Relaxed surfaces of AgTe3 (Im-3m)

Miller indices refer to the conventional cell with roughly a = 6.1 Å. A slab's termination, or an adsorbate's site, needn't be the most stable one. Unless it was free, the lattice is the bulk crystal's, which may come from another functional.

A (100) slab (3 Ag and 9 Te atoms), relaxed in r2SCAN:
12
Lattice="6.1134 0 0 0 6.1134 0 0 0 20.5134" pbc="T T F"
Te 3.057 0 7.225
Te 0 3.057 7.225
Ag 0 0 7.347
Te 3.057 3.057 7.386
Te 0 0 10.257
Te 3.057 0 10.257
Te 0 3.057 10.257
Ag 3.057 3.057 10.257
Te 3.057 3.057 13.127
Ag 0 0 13.166
Te 3.057 0 13.288
Te 0 3.057 13.288

A (100) slab with O added as an adsorbate (3 Ag, 1 O and 9 Te atoms), relaxed in r2SCAN with the first 8 atoms held:
13
Lattice="6.1134 0 0 0 6.1134 0 0 0 20.5134" pbc="T T F"
Te 3.057 0 5.975
Te 0 3.057 5.975
Ag 0 0 6.097
Te 3.057 3.057 6.136
Te 0 0 9.007
Te 3.057 0 9.007
Te 0 3.057 9.007
Ag 3.057 3.057 9.007
Te 3.501 3.389 11.648
Ag 0.261 5.729 11.845
Te 3.072 6.053 12.165
Te 0.135 2.859 12.353
O 2.225 2.533 12.813

A (100) slab with O added as an adsorbate (3 Ag, 1 O and 9 Te atoms), relaxed in r2SCAN with the first 8 atoms held:
13
Lattice="6.1134 0 0 0 6.1134 0 0 0 20.5134" pbc="T T F"
Te 3.057 0 5.975
Te 0 3.057 5.975
Ag 0 0 6.097
Te 3.057 3.057 6.136
Te 0 0 9.007
Te 3.057 0 9.007
Te 0 3.057 9.007
Ag 3.057 3.057 9.007
Te 3.451 3.451 11.649
Ag 6.106 6.106 11.875
Te 2.915 0.017 12.273
Te 0.017 2.915 12.273
O 2.352 2.352 12.769

A (100) slab with O added as an adsorbate (3 Ag, 1 O and 9 Te atoms), relaxed in r2SCAN with the first 8 atoms held:
13
Lattice="6.1134 0 0 0 6.1134 0 0 0 20.5134" pbc="T T F"
Te 3.057 0 5.975
Te 0 3.057 5.975
Ag 0 0 6.097
Te 3.057 3.057 6.136
Te 0 0 9.007
Te 3.057 0 9.007
Te 0 3.057 9.007
Ag 3.057 3.057 9.007
Ag 6.067 0.215 11.883
Te 6.087 3.253 11.994
Te 3.368 5.759 12.019
Te 2.654 3 12.582
O 1.969 0.745 12.791

A (100) slab (3 Ag and 9 Te atoms), relaxed in r2SCAN with the first 8 atoms held:
12
Lattice="6.1134 0 0 0 6.1134 0 0 0 20.5134" pbc="T T F"
Te 3.057 0 5.975
Te 0 3.057 5.975
Ag 0 0 6.097
Te 3.057 3.057 6.136
Te 0 0 9.007
Te 3.057 0 9.007
Te 0 3.057 9.007
Ag 3.057 3.057 9.007
Ag 5.841 0.268 11.807
Te 0.047 3.105 12.027
Te 3.009 6.069 12.026
Te 2.805 3.311 12.407
